Relaxed structures: R-3m RbTmO2(10-14) on P2/c LuTaO4(010)

2 cells of RbTmO2(10-14) on 2 of LuTaO4(010), with [1-210] along [101]; the film is strained by +2.0% and −1.3% in the plane and +0.0% along its normal. The learned potential PET-MAD placed the film on the substrate, for up to three pairs of terminations. DFT then relaxed up to 6 Å on each side of the interface, with the rest of the substrate held and the rest of the film rigid, and the same atoms of each slab alone.

The interface (16 Lu, 96 O, 16 Rb, 16 Ta and 16 Tm atoms), relaxed in r2SCAN+rVV10:
160
Lattice="-4.4925 5.1611 0 -5.5489 -5.1611 0 0 0 56" pbc="T T F"
O -3.901 -2.767 7.341
O -6.406 0.193 7.341
O -1.385 0.193 7.341
O -3.373 2.394 7.341
Lu -5.157 -1.288 8.303
Lu -4.628 3.873 8.303
Ta -7.402 1.291 8.428
Ta -2.382 1.291 8.428
O -6.595 -2.629 9.192
O -8.734 0.048 9.19
O -3.713 0.048 9.19
O -6.067 2.532 9.192
O -3.952 -2.552 10.005
O -6.356 -0.03 10.006
O -1.335 -0.03 10.006
O -3.424 2.609 10.005
Ta -7.664 -1.291 10.696
Ta -2.643 -1.291 10.696
Lu -5.417 -3.87 11.056
Lu -4.889 1.291 11.056
O -6.496 -2.126 11.877
O -8.832 -0.455 11.875
O -3.812 -0.455 11.875
O -5.968 3.035 11.877
O -4.097 -3.051 12.764
O -6.208 0.47 12.764
O -1.188 0.47 12.764
O -3.569 2.11 12.764
Lu -5.153 -1.29 13.575
Lu -4.625 3.871 13.575
Ta -7.399 1.29 13.953
Ta -2.378 1.29 13.953
O -6.616 -2.58 14.664
O -8.71 -0.001 14.664
O -3.689 -0.001 14.664
O -6.088 2.581 14.664
O -3.954 -2.581 15.38
O -6.352 0.001 15.38
O -1.331 0.001 15.38
O -3.425 2.58 15.38
Ta -7.663 -1.29 16.091
Ta -2.642 -1.29 16.091
Lu -5.417 -3.871 16.47
Lu -4.889 1.29 16.47
O -6.472 -2.11 17.281
O -8.854 -0.47 17.281
O -3.833 -0.47 17.281
O -5.944 3.051 17.281
O -4.097 -3.051 18.137
O -6.208 0.47 18.137
O -1.188 0.47 18.137
O -3.569 2.11 18.137
Lu -5.153 -1.29 18.948
Lu -4.625 3.871 18.948
Ta -7.399 1.29 19.326
Ta -2.378 1.29 19.326
O -6.616 -2.58 20.037
O -8.71 -0.001 20.037
O -3.689 -0.001 20.037
O -6.088 2.581 20.037
O -3.954 -2.581 20.754
O -6.352 0.001 20.754
O -1.331 0.001 20.754
O -3.425 2.58 20.754
Ta -7.663 -1.29 21.465
Ta -2.642 -1.29 21.465
Lu -5.417 -3.871 21.843
Lu -4.889 1.29 21.843
O -6.472 -2.11 22.654
O -8.854 -0.47 22.654
O -3.833 -0.47 22.654
O -5.944 3.051 22.654
O -1.189 0.437 23.51
O -6.236 0.493 23.505
O -4.112 -3.044 23.592
O -3.574 2.084 23.58
Lu -5.178 -1.257 24.311
Lu -4.625 3.862 24.331
Ta -7.421 1.258 24.742
Ta -2.347 1.253 24.711
O -6.637 -2.579 25.291
O -8.626 -0.132 25.352
O -3.625 -0.091 25.424
O -6.058 2.538 25.429
O -6.211 -0.076 26.074
O -1.25 -0.099 26.178
O -3.371 2.503 26.311
O -3.894 -2.696 26.376
Ta -7.527 -1.351 26.858
Ta -2.607 -1.356 26.936
Lu -4.857 1.233 27.064
Lu -5.473 -4.132 27.447
O -6.321 -2.242 27.894
O -8.236 -0.08 27.97
O -3.53 -0.165 28.074
O -5.975 2.807 28.076
O -0.62 0.451 29.365
O -2.841 3.017 30.093
Rb -5.428 -1.476 30.188
Tm -2.74 0.869 30.203
Rb -7.641 1.124 30.203
Tm -4.948 3.436 30.198
O -4.938 1.204 30.46
O -2.643 -1.347 30.611
O -2.686 0.894 32.426
O -4.935 3.485 32.428
Rb -5.426 -3.891 32.691
Rb -7.716 -1.374 32.664
Tm -2.659 -1.357 32.749
Tm -4.922 1.208 32.739
O -4.892 -1.038 33.01
O -7.127 1.526 33.006
O -2.686 -1.419 34.99
O -4.933 1.162 34.99
Tm -4.939 -1.084 35.248
Tm -7.185 1.496 35.248
Rb -2.166 1.5 35.248
Rb -4.413 4.08 35.248
O -4.948 -3.33 35.505
O -7.194 -0.75 35.505
O -4.933 -1.174 37.508
O -7.18 1.406 37.508
Tm -4.939 -3.42 37.766
Tm -7.186 -0.839 37.766
Rb -2.167 -0.836 37.766
Rb -4.413 1.744 37.766
O -7.195 -3.086 38.023
O -9.441 -0.505 38.023
O -4.934 -3.51 40.025
O -7.181 -0.929 40.025
Tm -7.186 -3.175 40.284
Tm -9.433 -0.594 40.284
Rb -4.414 -0.591 40.284
Rb -6.661 1.989 40.284
O -1.647 -0.26 40.541
O -3.893 2.321 40.541
O -7.181 -3.265 42.543
O -9.428 -0.684 42.543
Rb -4.415 -2.927 42.801
Rb -6.661 -0.346 42.801
Tm -1.638 -0.35 42.801
Tm -3.885 2.231 42.801
O -3.894 -0.015 43.058
O -6.14 2.565 43.058
O -1.692 -0.377 45.117
O -3.938 2.204 45.117
Rb -6.75 -2.72 45.406
Rb -8.996 -0.139 45.406
Tm -3.899 -0.051 45.405
Tm -6.146 2.53 45.405
O -3.936 -2.367 45.614
O -6.183 0.214 45.614
O -4.009 -0.155 47.687
O -6.255 2.425 47.687
Tm -4.059 -2.486 47.796
Tm -6.305 0.094 47.796
O -6.231 -2.116 48.069
O -8.477 0.465 48.069
Rb -1.244 0.122 48.383
Rb -3.49 2.703 48.383

The strained slab of R-3m RbTmO2(10-14) alone (32 O, 16 Rb and 16 Tm atoms), relaxed in r2SCAN+rVV10:
64
Lattice="-4.4925 5.1611 0 -5.5489 -5.1611 0 0 0 32" pbc="T T F"
Rb -5.389 -1.545 6.833
Rb -7.636 1.034 6.83
O -5.993 -4.543 7.092
O -8.24 -1.962 7.092
Tm -2.588 1.018 7.368
Tm -4.834 3.599 7.368
O -2.603 -1.284 7.455
O -4.849 1.297 7.455
O -2.708 0.905 9.483
O -4.955 3.485 9.483
Rb -5.419 -3.871 9.695
Tm -2.713 -1.384 9.699
Rb -7.666 -1.29 9.695
Tm -4.96 1.196 9.699
O -4.903 -1.038 9.955
O -7.149 1.542 9.955
O -2.712 -1.413 11.963
O -4.958 1.167 11.963
Tm -4.964 -1.079 12.222
Tm -7.21 1.502 12.222
Rb -2.192 1.505 12.222
Rb -4.438 4.086 12.222
O -4.973 -3.325 12.479
O -7.219 -0.744 12.479
O -4.959 -1.169 14.481
O -7.205 1.412 14.481
Tm -4.965 -3.414 14.739
Tm -7.211 -0.834 14.739
Rb -2.192 -0.831 14.739
Rb -4.439 1.75 14.739
O -7.22 -3.08 14.996
O -9.466 -0.499 14.996
O -4.96 -3.504 16.999
O -7.206 -0.924 16.999
Tm -7.212 -3.17 17.257
Tm -9.458 -0.589 17.257
Rb -4.44 -0.586 17.257
Rb -6.686 1.995 17.257
O -1.672 -0.255 17.514
O -3.918 2.326 17.514
O -1.658 1.902 19.517
O -3.904 4.482 19.517
Rb -4.44 -2.921 19.775
Rb -6.687 -0.341 19.775
Tm -1.664 -0.344 19.775
Tm -3.91 2.236 19.775
O -3.919 -0.01 20.032
O -6.165 2.571 20.032
O -1.717 -0.371 22.091
O -3.964 2.209 22.091
Rb -6.775 -2.714 22.38
Rb -9.021 -0.134 22.38
Tm -3.924 -0.045 22.378
Tm -6.171 2.535 22.378
O -3.962 -2.361 22.588
O -6.208 0.219 22.588
O -4.034 -0.15 24.661
O -6.28 2.431 24.661
Tm -4.084 -2.481 24.77
Tm -6.33 0.1 24.77
O -6.256 -2.11 25.042
O -8.503 0.471 25.042
Rb -1.269 0.128 25.357
Rb -3.515 2.709 25.357
